Relaxed surfaces of Ra2Ba2O7 (Pmma)

Miller indices refer to the conventional cell with roughly a = 5.5 Å, b = 5.5 Å, c = 13.7 Å. A slab's termination, or an adsorbate's site, needn't be the most stable one. Unless it was free, the lattice is the bulk crystal's, which may come from another functional.

A (001) slab (4 Ba, 14 O and 4 Ra atoms), relaxed in r2SCAN:
22
Lattice="5.4577 0 0 0 5.4711 0 0 0 27.6268" pbc="T T F"
O 2.729 1.368 7.914
Ra 0 1.368 8.78
Ra 2.729 4.103 8.769
O 0 4.103 9.231
O 2.729 1.368 9.41
O 0 1.368 11.374
O 2.729 4.103 11.374
Ba 0 4.103 11.983
Ba 2.729 1.368 12.17
O 2.729 4.103 12.845
O 0 1.368 12.853
O 2.729 1.368 14.782
O 0 4.103 14.774
Ba 2.729 4.103 15.457
Ba 0 1.368 15.644
O 2.729 1.368 16.253
O 0 4.103 16.252
O 2.729 4.103 18.217
O 0 1.368 18.396
Ra 0 4.103 18.847
Ra 2.729 1.368 18.858
O 2.729 4.103 19.713

A (001) slab (4 Ba, 14 O and 4 Ra atoms), relaxed in r2SCAN:
22
Lattice="5.4577 0 0 0 5.4711 0 0 0 27.6566" pbc="T T F"
O 2.729 1.368 7.951
O 0 4.103 7.979
Ba 2.729 4.103 8.623
Ba 0 1.368 8.914
O 2.729 1.368 9.436
O 0 4.103 9.463
O 2.729 4.103 11.373
O 0 1.368 11.668
Ra 2.729 1.368 12.063
Ra 0 4.103 12.053
O 2.729 4.103 12.857
O 2.729 1.368 14.799
Ra 0 1.368 15.604
Ra 2.729 4.103 15.594
O 0 4.103 15.988
O 2.729 1.368 16.284
O 0 1.368 18.193
O 2.729 4.103 18.221
Ba 0 4.103 18.743
Ba 2.729 1.368 19.034
O 0 1.368 19.677
O 2.729 4.103 19.706

A (001) slab (8 Ba, 28 O and 8 Ra atoms), relaxed in r2SCAN with the first 26 atoms held:
44
Lattice="5.4577 0 0 0 5.4711 0 0 0 41.3001" pbc="T T F"
O 0 1.368 12.837
O 2.729 4.103 12.845
O 2.729 1.368 14.782
O 0 4.103 14.79
Ba 2.729 4.103 15.446
Ba 0 1.368 15.659
O 2.729 1.368 16.233
O 0 4.103 16.246
O 2.729 4.103 18.206
O 0 1.368 18.514
Ra 0 4.103 18.845
Ra 2.729 1.368 18.89
O 2.729 4.103 19.667
O 2.729 1.368 21.633
Ra 2.729 4.103 22.41
Ra 0 1.368 22.455
O 0 4.103 22.786
O 2.729 1.368 23.094
O 0 1.368 25.054
O 2.729 4.103 25.067
Ba 0 4.103 25.641
Ba 2.729 1.368 25.854
O 0 1.368 26.51
O 2.729 4.103 26.518
O 2.729 1.368 28.455
O 0 4.103 28.463
O 2.729 1.368 7.907
Ra 0 1.368 8.77
Ra 2.729 4.103 8.766
O 0 4.103 9.225
O 2.729 1.368 9.403
O 0 1.368 11.361
O 2.729 4.103 11.374
Ba 0 4.103 11.974
Ba 2.729 1.368 12.168
Ba 2.729 4.103 29.132
Ba 0 1.368 29.326
O 2.729 1.368 29.926
O 0 4.103 29.939
O 2.729 4.103 31.897
O 0 1.368 32.075
Ra 2.729 1.368 32.534
Ra 0 4.103 32.53
O 2.729 4.103 33.393
